Relaxed structures from a DFT study of EtOH adsorbed on amorphous SiO2 with 4.1 F per nm²

They can include metastable forms and reference structures, such as a clean host or a free molecule. Learned potentials proposed many of the starting structures, and made any amorphous part.

A slab (C2F6H12O55Si29), relaxed in r2SCAN+rVV10 with the first 34 atoms held:
104
Lattice="12.0481 0 0 -0.1842 12.0409 0 0 0 31" pbc="T T F"
H 6.495 8.504 5
H 1.397 2.37 5.221
H 5.891 4.253 5.189
H 11.44 11.547 5.236
O 0.269 11.591 5.618
O 0.771 2.226 5.933
O 8.161 3.645 6.092
H 10.633 4.226 6.212
Si 6.606 3.958 6.436
Si 6.571 8.685 6.449
Si 0.771 0.764 6.654
O 7.192 10.182 6.744
H 2.94 4.14 6.884
Si 9.444 3.98 7.027
O 5.941 2.668 7.147
O 7.549 7.546 7.092
O 5.076 8.57 7.086
O 2.237 0.405 7.21
O 6.488 5.182 7.481
O 9.145 0.083 7.704
O 11.695 0.874 7.784
O 9.067 5.368 7.81
O 3.884 10.753 7.875
O 9.703 2.679 7.951
Si 7.654 6.183 7.968
Si 7.948 10.878 8
Si 3.326 0.06 8.346
Si 10.2 1.178 8.301
Si 4.285 9.267 8.312
O 8.806 9.659 8.647
O 2.967 8.441 8.835
O 6.863 11.426 9.101
O 5.329 9.28 9.562
O 2.308 11.819 9.685
Si 3.017 4.3 8.328
O 2.994 5.895 8.472
O 4.462 1.174 8.661
Si 5.365 2.517 8.663
O 4.413 3.78 8.947
O 1.832 3.587 9.168
O 7.304 6.448 9.523
Si 2.835 7.027 9.579
O 6.548 2.62 9.779
O 10.332 1.085 9.902
Si 9.181 9.477 10.221
O 1.391 6.817 10.287
O 11.734 3.261 10.514
O 10.662 10.01 10.498
O 4.125 7.028 10.584
O 9.045 3.18 10.748
Si 1.303 3.314 10.677
O 9.002 7.96 10.737
Si 7.1 11.493 10.709
Si 10.456 2.363 10.9
Si 4.966 8.398 10.92
Si 7.61 2.443 10.986
Si 7.662 7.079 10.96
Si 1.997 0.292 11.133
O 7.947 0.866 11.07
H 4.752 4.601 11.087
O 8.147 10.347 11.098
O 1.939 1.919 11.23
O 0.31 11.815 11.332
O 6.397 7.943 11.523
O 1.612 4.595 11.649
O 4.437 3.939 11.711
Si 1.126 6.139 11.743
O 5.845 11.339 11.727
Si 11.412 10.611 11.795
O 3.988 9.252 11.877
O 7.975 5.928 12.044
O 11.651 6.176 12.331
O 0.242 9.366 12.335
O 2.73 11.605 12.258
O 10.721 1.838 12.395
O 7.144 2.809 12.497
O 1.895 7.179 12.744
O 10.366 11.258 12.87
C 4.468 4.507 13.024
H 3.942 5.469 13.031
Si 3.35 10.279 12.962
H 5.503 4.693 13.325
Si 1.125 8.489 13.37
Si 5.903 11.365 13.369
Si 10.289 0.714 13.459
Si 8.527 5.688 13.529
F 9.189 4.259 13.601
H 2.759 3.408 13.744
Si 7.402 1.907 13.829
F 7.115 10.483 13.844
O 6.222 0.815 13.933
O 8.773 1.052 13.884
H 4.3 2.561 13.923
Si 11.27 6.532 13.886
O 2.273 9.492 13.891
O 4.54 10.747 13.937
C 3.816 3.538 13.979
O 9.673 6.742 13.954
O 0.038 7.842 14.397
F 7.355 5.773 14.557
F 11.196 0.861 14.732
F 11.68 5.32 14.798
H 3.901 3.904 15.003
F 7.297 2.857 15.069

A slab (C2F6H12O55Si29), relaxed in r2SCAN+rVV10 with the first 34 atoms held:
104
Lattice="12.0481 0 0 -0.1842 12.0409 0 0 0 31" pbc="T T F"
H 6.495 8.504 5
H 1.397 2.37 5.221
H 5.891 4.253 5.189
H 11.44 11.547 5.236
O 0.269 11.591 5.618
O 0.771 2.226 5.933
O 8.161 3.645 6.092
H 10.633 4.226 6.212
Si 6.606 3.958 6.436
Si 6.571 8.685 6.449
Si 0.771 0.764 6.654
O 7.192 10.182 6.744
H 2.94 4.14 6.884
Si 9.444 3.98 7.027
O 5.941 2.668 7.147
O 7.549 7.546 7.092
O 5.076 8.57 7.086
O 2.237 0.405 7.21
O 6.488 5.182 7.481
O 9.145 0.083 7.704
O 11.695 0.874 7.784
O 9.067 5.368 7.81
O 3.884 10.753 7.875
O 9.703 2.679 7.951
Si 7.654 6.183 7.968
Si 7.948 10.878 8
Si 3.326 0.06 8.346
Si 10.2 1.178 8.301
Si 4.285 9.267 8.312
O 8.806 9.659 8.647
O 2.967 8.441 8.835
O 6.863 11.426 9.101
O 5.329 9.28 9.562
O 2.308 11.819 9.685
Si 3.01 4.303 8.326
O 3.028 5.899 8.451
O 4.476 1.16 8.656
Si 5.355 2.515 8.658
O 4.373 3.741 8.99
O 1.788 3.624 9.143
O 7.319 6.454 9.521
Si 2.859 7.02 9.57
O 6.539 2.63 9.773
O 10.346 1.101 9.904
Si 9.189 9.488 10.223
O 1.416 6.781 10.277
O 10.662 10.042 10.505
O 11.744 3.274 10.568
O 4.141 7.028 10.576
Si 1.316 3.313 10.665
O 9.02 7.97 10.736
Si 7.1 11.497 10.709
O 9.048 3.186 10.758
Si 10.46 2.369 10.916
Si 4.984 8.388 10.92
Si 7.611 2.451 10.969
Si 7.682 7.082 10.955
Si 2.014 0.292 11.143
O 7.949 0.875 11.054
O 8.148 10.354 11.1
O 1.998 1.926 11.169
O 0.325 11.824 11.356
O 6.421 7.946 11.517
O 1.721 4.572 11.642
Si 1.187 6.111 11.741
O 5.849 11.354 11.732
Si 11.419 10.623 11.81
O 4.025 9.228 11.903
O 8.011 5.925 12.027
O 2.793 11.579 12.202
O 11.715 6.098 12.34
O 0.223 9.357 12.344
O 10.704 1.839 12.414
O 7.081 2.825 12.46
O 1.925 7.184 12.725
O 10.368 11.266 12.89
Si 3.364 10.269 12.958
Si 1.134 8.479 13.357
Si 5.886 11.389 13.373
Si 10.234 0.715 13.457
Si 8.546 5.664 13.511
H 3.51 1.893 13.564
F 9.177 4.219 13.583
O 8.703 1.054 13.829
Si 7.347 1.931 13.799
O 6.153 0.855 13.918
Si 11.313 6.478 13.883
O 9.716 6.688 13.945
O 2.271 9.493 13.878
F 7.118 10.546 13.869
O 4.54 10.746 13.949
O 1.668 1.228 14.049
H 2.462 3.141 14.241
C 2.769 2.092 14.341
O 0.067 7.799 14.386
F 7.367 5.763 14.53
H 0.974 1.393 14.696
F 11.046 0.88 14.8
F 11.717 5.277 14.816
F 7.268 2.879 15.041
C 3.358 1.83 15.71
H 3.683 0.792 15.794
H 4.221 2.476 15.886
H 2.625 2.029 16.496

A slab (C2F6H12O55Si29), relaxed in r2SCAN+rVV10 with the first 34 atoms held:
104
Lattice="12.0481 0 0 -0.1842 12.0409 0 0 0 31" pbc="T T F"
H 6.495 8.504 5
H 1.397 2.37 5.221
H 5.891 4.253 5.189
H 11.44 11.547 5.236
O 0.269 11.591 5.618
O 0.771 2.226 5.933
O 8.161 3.645 6.092
H 10.633 4.226 6.212
Si 6.606 3.958 6.436
Si 6.571 8.685 6.449
Si 0.771 0.764 6.654
O 7.192 10.182 6.744
H 2.94 4.14 6.884
Si 9.444 3.98 7.027
O 5.941 2.668 7.147
O 7.549 7.546 7.092
O 5.076 8.57 7.086
O 2.237 0.405 7.21
O 6.488 5.182 7.481
O 9.145 0.083 7.704
O 11.695 0.874 7.784
O 9.067 5.368 7.81
O 3.884 10.753 7.875
O 9.703 2.679 7.951
Si 7.654 6.183 7.968
Si 7.948 10.878 8
Si 3.326 0.06 8.346
Si 10.2 1.178 8.301
Si 4.285 9.267 8.312
O 8.806 9.659 8.647
O 2.967 8.441 8.835
O 6.863 11.426 9.101
O 5.329 9.28 9.562
O 2.308 11.819 9.685
Si 3.017 4.293 8.328
O 3.015 5.89 8.469
O 4.47 1.163 8.659
Si 5.364 2.514 8.666
O 4.385 3.747 8.985
O 1.803 3.59 9.142
O 7.308 6.453 9.519
Si 2.834 7.024 9.569
O 6.536 2.613 9.793
O 10.35 1.099 9.901
Si 9.177 9.477 10.222
O 1.379 6.797 10.256
O 10.658 10.02 10.491
O 11.735 3.282 10.55
O 4.104 7.041 10.599
O 9.045 3.186 10.75
Si 1.303 3.315 10.66
O 9.001 7.962 10.736
Si 7.105 11.499 10.71
Si 10.454 2.37 10.91
Si 4.973 8.399 10.923
Si 7.613 2.445 10.989
Si 7.665 7.068 10.962
Si 1.999 0.293 11.131
O 7.968 0.869 11.052
O 8.143 10.347 11.1
O 1.962 1.927 11.214
O 0.31 11.825 11.333
O 6.401 7.936 11.52
O 1.7 4.592 11.617
Si 1.146 6.124 11.718
O 5.852 11.366 11.735
Si 11.414 10.612 11.787
O 4.004 9.266 11.878
O 8.023 5.924 12.03
H 4.404 5.491 12.057
O 11.684 6.113 12.328
O 0.245 9.364 12.317
O 2.73 11.61 12.259
O 10.718 1.832 12.399
O 5.01 4.846 12.438
O 7.144 2.783 12.503
O 1.908 7.188 12.695
O 10.375 11.249 12.872
Si 3.354 10.283 12.961
H 3.506 3.704 13.31
Si 1.13 8.483 13.344
Si 5.902 11.374 13.378
Si 10.293 0.703 13.46
Si 8.545 5.65 13.514
F 9.209 4.219 13.571
C 4.399 4.274 13.595
Si 7.414 1.894 13.838
F 7.108 10.482 13.848
O 8.773 1.02 13.88
Si 11.298 6.487 13.88
O 2.274 9.485 13.878
O 4.536 10.757 13.941
O 6.218 0.819 13.96
H 5.126 3.564 13.987
O 9.704 6.688 13.958
H 3.331 6.021 14.288
O 0.058 7.812 14.368
F 7.382 5.723 14.551
F 11.199 0.855 14.733
C 4.059 5.298 14.659
F 11.732 5.29 14.802
H 4.952 5.836 14.973
F 7.345 2.842 15.082
H 3.626 4.805 15.533

A slab (C2F6H12O55Si29), relaxed in r2SCAN+rVV10 with the first 34 atoms held:
104
Lattice="12.0481 0 0 -0.1842 12.0409 0 0 0 31" pbc="T T F"
H 6.495 8.504 5
H 1.397 2.37 5.221
H 5.891 4.253 5.189
H 11.44 11.547 5.236
O 0.269 11.591 5.618
O 0.771 2.226 5.933
O 8.161 3.645 6.092
H 10.633 4.226 6.212
Si 6.606 3.958 6.436
Si 6.571 8.685 6.449
Si 0.771 0.764 6.654
O 7.192 10.182 6.744
H 2.94 4.14 6.884
Si 9.444 3.98 7.027
O 5.941 2.668 7.147
O 7.549 7.546 7.092
O 5.076 8.57 7.086
O 2.237 0.405 7.21
O 6.488 5.182 7.481
O 9.145 0.083 7.704
O 11.695 0.874 7.784
O 9.067 5.368 7.81
O 3.884 10.753 7.875
O 9.703 2.679 7.951
Si 7.654 6.183 7.968
Si 7.948 10.878 8
Si 3.326 0.06 8.346
Si 10.2 1.178 8.301
Si 4.285 9.267 8.312
O 8.806 9.659 8.647
O 2.967 8.441 8.835
O 6.863 11.426 9.101
O 5.329 9.28 9.562
O 2.308 11.819 9.685
Si 3.015 4.299 8.327
O 3.022 5.894 8.46
O 4.47 1.164 8.659
Si 5.358 2.515 8.659
O 4.381 3.745 8.991
O 1.802 3.597 9.143
O 7.323 6.448 9.524
Si 2.854 7.023 9.571
O 6.536 2.622 9.78
O 10.342 1.099 9.903
Si 9.192 9.485 10.22
O 1.4 6.784 10.26
O 11.731 3.28 10.54
O 10.668 10.036 10.494
O 4.133 7.035 10.578
Si 1.3 3.315 10.659
O 9.028 7.966 10.732
Si 7.106 11.493 10.708
O 9.042 3.188 10.756
Si 10.454 2.372 10.908
Si 4.972 8.396 10.932
Si 7.61 2.444 10.974
Si 7.675 7.098 10.951
Si 2.006 0.292 11.136
O 7.957 0.871 11.057
O 8.158 10.354 11.099
O 1.963 1.928 11.207
O 0.318 11.825 11.355
O 6.433 7.989 11.494
O 1.692 4.58 11.628
Si 1.161 6.123 11.725
O 5.856 11.357 11.732
O 3.982 9.289 11.84
Si 11.409 10.62 11.804
O 7.988 5.953 12.048
O 11.694 6.108 12.335
O 2.745 11.627 12.266
O 10.716 1.847 12.402
O 0.217 9.364 12.35
O 7.089 2.814 12.469
H 3.884 5.357 12.527
O 1.906 7.193 12.7
H 5.562 5.034 12.914
O 10.355 11.271 12.871
Si 3.357 10.28 12.953
C 4.621 5.418 13.325
Si 1.138 8.484 13.354
Si 5.898 11.379 13.373
Si 10.261 0.724 13.458
Si 8.554 5.697 13.52
F 9.167 4.247 13.591
O 4.74 6.81 13.627
Si 7.365 1.926 13.812
O 6.183 0.838 13.933
O 8.737 1.073 13.854
Si 11.316 6.491 13.884
O 9.721 6.72 13.947
O 2.269 9.503 13.875
F 7.124 10.524 13.863
O 4.547 10.737 13.936
H 4.065 3.546 14.232
H 5.45 6.897 14.272
O 0.078 7.804 14.39
C 4.187 4.595 14.518
F 7.395 5.811 14.572
F 11.137 0.871 14.752
F 11.707 5.284 14.812
H 3.235 4.957 14.909
F 7.272 2.888 15.043
H 4.931 4.639 15.316
